Relaxed structures: amorphous Ge23Sb23Se54

A learned potential made each cell by melting and quenching, and DFT then relaxed it at 0 K.

A cell of the glass, with its volume free (Ge22Sb22Se52), relaxed in r2SCAN+rVV10:
96
Lattice="14.1845 0 0 0 14.1845 0 0 0 14.1845" pbc="T T T"
Se 3.45 11.862 0.124
Ge 13.545 7.29 0.415
Sb 10.631 12.585 0.416
Ge 4.465 3.395 0.549
Sb 12 0.968 0.672
Se 3.128 5.322 0.73
Se 9.616 8.936 1.141
Ge 8.609 14.166 1.216
Sb 12.738 4.767 1.299
Se 3.265 1.528 1.376
Se 9.651 2.113 1.61
Se 6.703 10.364 1.569
Se 6.491 3.839 1.711
Se 13.925 10.482 1.698
Ge 11.181 7.461 2.056
Ge 0.257 12.752 2.182
Ge 7.622 7.986 2.285
Sb 4.311 11.769 2.573
Se 0.697 7.186 2.734
Se 3.552 9.32 2.934
Se 6.961 14.144 2.938
Se 9.629 5.698 3.144
Sb 12.634 0.159 3.378
Se 10.183 11.813 3.506
Se 0.347 1.999 3.725
Ge 5.419 4.168 3.814
Se 4.289 6.264 3.816
Sb 1.083 9.655 3.782
Se 2.008 12.795 3.752
Ge 1.852 5.445 4.168
Se 4.109 2.28 4.434
Sb 7.792 12.168 4.397
Se 11.822 8.429 4.536
Se 7.935 8.701 4.78
Ge 9.731 7.192 4.917
Se 12.896 5.09 5.349
Se 7.031 4.264 5.545
Ge 13.562 2.833 5.684
Sb 10.642 10.47 5.721
Sb 6.094 1.907 6.135
Se 1.784 7.167 6.088
Se 12.82 11.879 6.068
Se 11.686 1.549 6.343
Se 8.827 13.709 6.278
Sb 4.318 6.831 6.717
Se 4.997 13.045 6.806
Se 4.261 9.449 6.935
Ge 2.91 3.986 7.153
Se 9.72 6.506 7.182
Ge 11.746 5.216 7.444
Se 0.763 2.793 7.7
Ge 7.207 13.101 7.869
Sb 1.015 14.084 7.953
Sb 8.463 2.603 8.314
Se 4.503 2.349 8.393
Se 7.833 10.882 8.358
Ge 12.81 11.602 8.425
Ge 3.678 0.009 8.472
Sb 11.413 2.777 8.624
Ge 1.314 7.236 8.658
Ge 5.762 9.755 8.73
Se 11.505 9.718 8.972
Se 0.934 11.379 8.984
Se 13.228 6.14 9.1
Se 3.022 5.506 9.163
Se 6.385 7.601 9.433
Se 7.5 0.513 9.599
Se 11.901 13.531 9.566
Sb 9.447 5.759 10.224
Se 7.664 3.903 10.398
Sb 13.999 0.57 10.522
Ge 4.71 10.865 10.643
Se 4.378 13.303 10.595
Sb 13.279 8.949 10.766
Ge 2.603 3.116 11.404
Sb 8.142 8.097 11.355
Se 2.947 9.47 11.358
Sb 11.829 5.246 11.808
Sb 0.945 12.327 11.799
Se 10.591 1.729 11.984
Sb 9.465 13.565 12.059
Se 6.506 10.875 12.196
Se 11.518 7.811 12.318
Se 4.884 2.834 12.408
Se 12.992 11.016 12.386
Se 0.868 6.796 12.522
Sb 2.855 0.906 13.07
Ge 1.689 4.663 13.102
Se 6.737 7.146 13.317
Se 7.35 0.258 13.388
Ge 8.886 2.878 13.445
Se 14.054 3.3 13.825
Ge 5.747 9.28 13.841
Se 10.468 4.974 14.033
Sb 3.067 9.282 14.033
Se 0.412 13.834 14.156

A cell of the glass, with its volume free (Ge24Sb24Se56), relaxed in r2SCAN+rVV10:
104
Lattice="14.4427 0 0 0 14.4427 0 0 0 14.4427" pbc="T T T"
Se 3.274 7.564 0.131
Se 4.48 4.344 0.221
Sb 2.11 2.899 0.279
Se 13.699 6.949 0.324
Se 10.869 9.292 0.296
Se 0.808 10.482 0.313
Se 6.777 1.148 0.377
Se 10.85 1.83 1.025
Ge 1.15 8.248 0.977
Se 12.714 12.751 1.005
Ge 8.931 0.471 1.216
Ge 13.86 4.65 1.512
Ge 5.979 3.051 1.65
Ge 6.154 11.618 1.644
Ge 3.514 5.933 1.88
Se 3.957 10.688 1.959
Se 7.918 4.298 2.132
Sb 9.962 10.984 2.233
Sb 2.737 0.875 2.415
Se 7.619 9.899 2.382
Ge 1.275 5.601 2.873
Sb 11.356 8.552 3.048
Sb 0.833 12.801 3.236
Se 1.153 7.989 3.329
Se 5.917 13.339 3.264
Se 9.059 14.041 3.427
Sb 11.643 0.06 3.471
Se 4.736 2.464 3.521
Se 12.408 5.29 3.526
Se 9.175 7.307 3.547
Se 5.056 6.543 3.57
Se 0.988 2.046 3.916
Ge 10.417 3.789 3.907
Ge 4.373 11.701 4.084
Ge 1.75 4.194 4.799
Se 2.769 13.199 5.045
Se 7.697 2.48 5.231
Se 11.584 1.945 5.318
Se 4.997 9.871 5.397
Se 11.561 12.559 5.381
Sb 4.32 4.931 5.496
Ge 9.526 5.733 5.451
Ge 13.571 6.439 5.549
Ge 13.918 12.778 5.533
Sb 11.37 9.205 6.087
Se 8.912 10.001 6.224
Se 0.064 4.346 6.456
Se 7.506 6.529 6.524
Se 0.378 10.656 6.469
Sb 9.293 1.211 6.733
Se 4.071 1.81 6.735
Se 11.318 6.687 6.925
Se 6.215 12.91 6.861
Se 3.375 6.965 6.965
Ge 6.183 3.183 7.127
Se 0.034 14.176 7.393
Ge 4.636 11.096 7.478
Ge 1.842 12.478 7.695
Ge 5.265 0.28 8.021
Se 10.528 3.078 8.093
Sb 12.815 10.439 8.358
Ge 8.605 10.439 8.51
Ge 7.418 5.115 8.588
Se 6.31 9.615 8.912
Se 7.069 1.473 8.97
Ge 1.81 9.131 8.951
Ge 3.236 6.047 9.148
Se 13.821 8.15 9.138
Se 1.126 4.945 9.449
Se 8.813 12.672 9.355
Sb 11.486 0.614 9.605
Se 3.628 14.015 9.63
Se 5.023 4.584 9.684
Se 10.328 9.381 9.812
Se 13.68 2.146 10.067
Ge 9.227 3.57 10.223
Se 7.913 6.953 10.266
Se 11.383 5.126 10.371
Se 1.336 11.159 10.405
Sb 5.785 11.551 10.614
Se 3.078 7.855 10.72
Se 12.389 12.878 11.098
Sb 10.124 11.613 11.38
Se 10.075 1.499 11.541
Sb 0.751 0.511 11.651
Sb 4.764 0.45 11.808
Sb 2.78 2.529 11.938
Sb 0.755 5.35 11.994
Sb 6.163 6.244 11.986
Sb 3.34 10.733 11.997
Sb 12.754 3.614 12.131
Sb 13.606 7.768 12.061
Sb 10.721 6.933 12.188
Se 7.047 10.294 12.573
Se 7.31 3.943 12.669
Se 3.381 13.145 13.232
Sb 12.863 10.788 13.725
Sb 6.658 12.628 13.668
Ge 11.898 0.094 13.775
Se 14.154 1.381 13.865
Se 10.742 5.255 14.228
Se 7.45 7.344 14.154
Se 9.231 13.039 14.16
Ge 8.343 5.215 14.399

A cell of the glass, with its volume free (Ge22Sb22Se52), relaxed in r2SCAN+rVV10:
96
Lattice="14.1348 0 0 0 14.1348 0 0 0 14.1348" pbc="T T T"
Sb 9.56 10.898 0.151
Sb 4.068 0.105 0.635
Se 8.43 7.803 0.621
Se 0.092 6.01 0.854
Ge 6.443 4.145 1.004
Se 3.894 4.355 1.006
Sb 4.217 7.892 1.086
Sb 5.949 10.155 1.343
Se 13.431 10.356 1.468
Sb 12.702 4.124 1.908
Se 7.715 13.036 1.964
Ge 0.685 2.299 2.114
Se 2.264 11.475 2.127
Ge 7.534 6.193 2.248
Ge 11.214 10.397 2.21
Sb 3.395 2.175 2.577
Se 13.673 0.177 2.748
Sb 1.818 5.507 2.679
Se 10.699 1.782 2.792
Ge 4.518 11.721 2.913
Ge 5.601 13.954 2.991
Se 7.007 2.687 3.073
Se 2.578 7.96 3.051
Se 9.597 5.649 3.414
Se 11.3 8.467 3.617
Se 11.027 12.296 3.725
Ge 1.174 12.86 3.701
Ge 9.213 3.38 3.772
Se 6.307 7.661 3.764
Ge 8.667 12.36 3.987
Se 2.784 0.156 4.68
Se 3.989 4.416 4.771
Se 4.555 10.648 5.077
Sb 11.685 1.324 5.22
Se 0.505 6.645 5.239
Se 8.234 10.295 5.19
Se 13.914 11.597 5.223
Ge 5.465 6.156 5.42
Ge 5.807 2.824 5.477
Se 13.718 2.916 5.637
Se 8.039 13.937 5.654
Sb 10.802 9.774 5.784
Se 9.832 3.034 6.037
Sb 12.496 5.233 5.961
Sb 1.52 10.012 6.318
Sb 4.533 12.874 6.375
Se 7.028 4.74 6.481
Se 4.099 7.557 6.838
Sb 2.261 5.743 7.038
Se 9.965 7.622 7.002
Ge 0.958 14.083 7.165
Sb 8.494 12.211 7.53
Se 2.436 12.034 7.857
Se 13.908 9.39 8.208
Se 6.129 11.33 8.256
Se 2.791 1.264 8.402
Se 13.023 5.44 8.531
Ge 0.628 7.158 8.643
Se 11.68 1.137 8.901
Se 7.993 0.263 9.12
Se 9.561 4.004 9.083
Se 6.829 6.959 9.115
Sb 13.422 13.331 9.279
Sb 10.958 7.833 9.454
Ge 0.975 2.525 9.791
Sb 4.724 5.294 9.767
Ge 8.875 6.16 9.952
Se 3.819 9.384 10.026
Ge 5.892 13.174 9.982
Se 6.098 3.174 10.192
Se 9.65 9.916 10.403
Ge 3.238 13.981 10.457
Sb 10.184 13.965 10.599
Se 0.837 6.845 11.013
Se 0.576 0.393 11.216
Ge 10.092 3.598 11.339
Se 2.625 3.692 11.335
Ge 4.337 1.98 11.386
Sb 6.019 9.163 11.501
Ge 2.838 7.929 11.631
Se 12.363 4.037 11.847
Se 13.183 10.73 11.814
Se 6.83 11.942 11.881
Se 4.71 6.482 12.187
Se 9.295 1.616 12.305
Se 8.603 5.284 12.263
Ge 11.071 9.751 12.377
Se 11.741 7.501 12.681
Sb 4.53 11.051 13.145
Se 5.673 1.599 13.38
Se 2.301 8.984 13.689
Sb 12.53 2.264 13.756
Se 0.967 2.135 13.878
Sb 13.457 12.287 13.855
Se 10.97 13.069 14.036
Ge 10.207 6.18 14.078

A cell of the glass, with its volume free (Ge24Sb24Se56), relaxed in r2SCAN+rVV10:
104
Lattice="14.509 0 0 0 14.509 0 0 0 14.509" pbc="T T T"
Sb 3.207 6.664 0.043
Se 8.37 6.456 0.252
Se 12.455 5.94 0.482
Sb 10.182 10.043 1.143
Sb 9.173 14.387 1.1
Sb 6.759 2.891 1.325
Sb 13.91 3.532 1.509
Sb 5.153 0.418 1.552
Se 1.327 1.539 1.595
Sb 12.888 13.301 1.639
Se 6.259 8.82 1.666
Se 12.758 9.62 1.689
Se 4.987 4.812 1.84
Se 1.262 5.37 1.947
Sb 3.718 8.656 2.255
Se 1.357 11.743 2.272
Sb 7.091 12.865 2.362
Se 12.306 1.034 2.748
Ge 3.407 2.97 2.693
Sb 12.794 7.255 3.076
Se 10.322 6.641 3.168
Ge 13.671 11.349 3.409
Se 5.333 1.728 3.833
Se 9.441 2.677 3.812
Se 13.397 3.937 4.1
Se 7.525 5.577 4.266
Se 4.705 11.144 4.261
Se 10.321 11.156 4.306
Ge 2.527 11.994 4.291
Ge 0.954 5.509 4.448
Se 3.898 7.211 4.427
Ge 5.07 5.013 4.521
Sb 0.578 1.637 4.72
Sb 10.591 0.535 4.777
Se 7.474 13.877 4.798
Se 2.495 3.516 5.041
Sb 7.573 8.192 5.314
Se 2.674 14.177 5.304
Ge 10.157 7.287 5.488
Ge 8.598 3.893 5.661
Se 12.356 8.206 5.652
Ge 8.774 12.133 5.782
Se 13.442 13.417 5.872
Se 1.568 10.595 5.96
Ge 4.1 10.112 6.523
Sb 12.043 11.245 6.491
Se 11.344 1.943 6.83
Se 7.323 10.532 6.79
Se 7.064 2.527 6.89
Sb 10.397 5.164 7.159
Se 0.502 1.987 7.349
Ge 1.833 12.963 7.443
Se 4.886 5.7 7.492
Ge 13.14 0.579 7.568
Ge 6.671 7.258 7.665
Se 4.358 12.444 7.669
Se 10.144 12.739 7.654
Sb 0.206 8.286 7.991
Se 1.456 5.059 8.242
Se 8.454 5.919 8.743
Se 13.983 10.652 8.872
Sb 6.582 3.781 9.099
Ge 7.618 10.719 9.333
Se 12.873 7.017 9.437
Se 6.076 8.697 9.43
Ge 2.454 0.326 9.488
Se 2.342 8.657 9.461
Ge 8.375 0.148 9.56
Se 4.679 1.602 9.729
Se 13.016 14.174 9.756
Ge 14.257 5.143 9.918
Sb 3.128 6.245 9.873
Se 9.737 9.648 9.974
Se 12.602 3.458 10.173
Sb 4.769 11.973 10.232
Se 8.83 2.577 10.312
Ge 6.058 14.313 10.51
Ge 13.782 1.557 11.03
Se 1.559 1.991 11.093
Se 2.636 13.034 11.198
Sb 13.032 10.075 11.375
Se 9.421 13.552 11.478
Se 10.266 5.803 11.671
Se 1.04 5.716 11.829
Ge 8.868 8.982 12.096
Sb 7.766 6.52 12.2
Ge 13.834 7.489 12.589
Ge 8.335 2.459 12.682
Se 4.803 7.869 12.719
Sb 2.06 10.221 12.688
Se 5.819 14.111 12.946
Se 7.524 10.802 13.031
Se 14.355 11.557 13.066
Ge 8.123 0.072 13.172
Se 12.946 1.16 13.23
Se 6.348 3.588 13.229
Se 10.897 8.872 13.417
Ge 10.35 5.375 13.994
Ge 5.673 9.657 14.036
Se 10.141 3.012 14.19
Se 1.046 8.349 14.31
Sb 10.879 12.499 14.322
Sb 0.406 14.338 14.328
Se 3.887 11.151 14.495

A cell of the glass, with its volume free (Ge22Sb22Se52), relaxed in r2SCAN+rVV10:
96
Lattice="14.1822 0 0 0 14.1822 0 0 0 14.1822" pbc="T T T"
Sb 5.426 10.072 0.355
Se 4.067 1.601 0.656
Ge 12.464 1.673 0.742
Se 0.441 2.705 0.886
Se 10.87 3.414 0.949
Se 1.338 8.137 0.903
Sb 8.117 13.039 1.239
Ge 5.341 6.35 1.446
Sb 3.506 11.837 1.64
Se 10.067 10.179 1.927
Se 7.331 5.122 2.025
Sb 12.676 4.934 2.07
Se 3.416 5.165 2.209
Se 12.253 14.078 2.307
Sb 8.841 7.752 2.365
Se 5.035 8.498 2.412
Ge 1.978 9.79 2.551
Se 7.528 0.925 2.769
Se 14.056 10.961 3.015
Se 6.875 11.547 3.026
Ge 12.471 8.516 3.119
Se 10.85 6.485 3.558
Sb 1.144 13.16 3.876
Se 3.638 1.079 4.307
Se 12.768 3.692 4.316
Se 0.012 6.915 4.338
Sb 1.114 2.62 4.391
Ge 7.551 13.376 4.416
Sb 11.198 0.871 4.483
Ge 4.014 5.246 4.53
Ge 1.869 8.405 4.62
Sb 5.959 3.329 4.69
Se 9.8 12.865 4.996
Sb 8.7 4.321 5.131
Se 11.504 9.824 5.208
Se 7.597 8.344 5.306
Se 2.998 11.805 5.279
Se 3.957 7.495 5.452
Se 2.165 4.5 5.799
Sb 13.329 13.686 6.021
Ge 4.087 13.795 6.041
Se 0.941 9.622 6.443
Ge 9.556 9.042 6.455
Se 6.411 13.398 6.478
Se 0.318 1.701 6.687
Ge 7.883 6.292 6.702
Sb 13.05 8.125 6.787
Sb 8.327 2.384 7.23
Se 5.776 2.953 7.279
Se 9.895 7.133 7.821
Se 8.845 10.845 7.853
Ge 5.422 10.275 8.099
Sb 5.549 6.169 8.225
Sb 1.507 12.34 8.159
Se 3.354 14.159 8.29
Se 0.293 6.171 8.446
Se 11.691 3.746 8.5
Sb 11.065 12.032 8.685
Se 12.705 10.002 8.834
Se 2.861 10.216 9.091
Se 2.886 3.642 9.238
Se 6.099 8.359 9.478
Sb 9.352 3.592 9.683
Se 13.806 1.045 9.805
Ge 12.797 5.346 9.889
Se 6.088 11.733 10.083
Se 9.82 1.03 10.242
Se 6.413 4.997 10.426
Sb 10.248 9.882 10.506
Sb 2.018 5.764 10.598
Sb 0.135 12.858 10.653
Ge 4.531 3.575 10.888
Ge 3.957 11.317 10.942
Se 5.363 1.366 11.04
Se 11.272 6.747 10.968
Ge 12.056 2.035 11.217
Se 0.537 8.552 11.358
Se 14.148 4.588 11.715
Sb 2.62 13.403 11.993
Se 8.308 10.374 12.432
Se 3.932 9.285 12.455
Ge 9.226 0.108 12.557
Se 11.946 9.963 12.693
Se 3.349 4.36 12.837
Ge 12.902 7.477 12.78
Se 11.893 0.268 13.066
Ge 2.194 2.092 13.178
Ge 1.595 9.573 13.214
Ge 5.846 1.164 13.369
Se 5.791 6.624 13.35
Se 6.28 13.009 13.476
Se 8.041 2.054 13.727
Ge 7.857 5.276 13.677
Ge 9.931 9.523 13.867
Se 9.828 7.104 14.15
Sb 1.25 12.077 14.099

A cell of the glass, with its volume free (Ge24Sb24Se56), relaxed in r2SCAN+rVV10:
104
Lattice="14.4343 0 0 0 14.4343 0 0 0 14.4343" pbc="T T T"
Se 10.379 9.624 0.014
Se 4.311 3.607 0.127
Sb 8.346 2.728 0.193
Se 1.722 0.957 0.476
Sb 5.742 1.447 0.544
Se 1.316 9.922 0.63
Ge 4.815 10.919 0.595
Se 7.077 11.687 0.639
Se 0.702 4.46 0.746
Ge 0.618 7.063 0.878
Ge 8.263 9.669 1.074
Sb 4.855 8.236 1.252
Se 12.866 13.58 1.371
Se 7.453 4.676 1.678
Ge 12.225 9.806 1.663
Ge 2.564 2.975 1.812
Sb 9.509 6.371 1.803
Ge 14.225 1.078 1.908
Se 12.636 7.235 1.875
Sb 13.086 3.583 2.103
Se 9.133 1.253 2.229
Sb 1.416 12.066 2.226
Se 3.878 11.351 2.902
Se 5.476 1.984 3.142
Se 1.585 7.45 3.301
Se 8.359 9.165 3.407
Se 10.119 12.425 3.462
Ge 10.62 10.049 3.619
Se 0.938 0.419 3.893
Sb 7.915 2.726 3.953
Sb 2.85 5.248 3.995
Se 10.318 5.194 4.059
Se 0.179 10.832 4.139
Sb 5.589 6.317 4.171
Ge 13.596 6.807 4.184
Se 11.609 1.519 4.317
Se 14.073 4.284 4.386
Se 6.749 12.74 4.459
Sb 4.414 13.752 4.47
Ge 10.944 13.808 5.202
Ge 7.541 0.401 5.372
Ge 4.241 2.84 5.583
Se 5.094 8.36 5.669
Sb 13.708 1.252 5.846
Sb 11.858 9.369 5.872
Sb 1.911 9.957 6.045
Se 5.971 4.582 6.157
Sb 10.87 6.596 6.22
Se 12.855 13.251 6.464
Se 3.069 12.345 6.565
Se 5.438 0.789 6.691
Ge 2.689 5.645 6.726
Se 8.422 7.253 6.892
Se 9.297 14.22 6.886
Se 0.414 6.423 6.977
Se 10.172 10.753 7.341
Se 2.422 3.263 7.427
Se 11.901 2.685 7.892
Sb 5.196 11.279 7.853
Sb 4.691 7.057 8.009
Se 0.16 10.23 7.958
Ge 9.769 4.018 8.069
Ge 9.235 8.856 8.405
Se 3.603 9.393 8.662
Ge 3.676 1.531 9.022
Se 8.512 2.03 9.066
Sb 14.085 3.722 9.122
Sb 0.115 7.85 9.158
Se 5.1 3.523 9.395
Se 0.068 1.048 9.503
Se 11.074 7.883 9.553
Sb 11.95 0.151 9.693
Se 7.591 9.542 9.947
Se 4.998 12.845 9.952
Se 9.098 13.117 10.123
Sb 2.476 6.543 10.243
Sb 11.839 10.319 10.356
Ge 10.506 4.36 10.49
Ge 6.986 2.866 10.674
Se 12.718 5.123 10.85
Se 1.459 11.724 11.226
Ge 10.754 1.98 11.321
Se 3.367 1.185 11.648
Sb 9.15 10.938 11.571
Ge 3.79 11.715 11.666
Se 1.064 3.822 11.834
Se 12.73 13.023 11.815
Ge 9.016 0.292 11.913
Se 6.659 0.866 11.995
Ge 3.564 3.747 11.952
Se 4.814 9.617 12.079
Sb 0.764 1.237 12.215
Se 7.074 4.676 12.249
Ge 2.819 8.291 12.161
Sb 9.347 6.037 12.26
Se 13.251 8.989 12.272
Ge 0.975 9.906 12.684
Se 12.164 2.062 13.357
Ge 11.889 14.18 13.723
Se 3.952 12.804 13.782
Se 3.434 6.859 14.03
Se 9.576 13.624 13.971
Se 10.705 5.045 14.242
Se 7.045 7.937 14.355
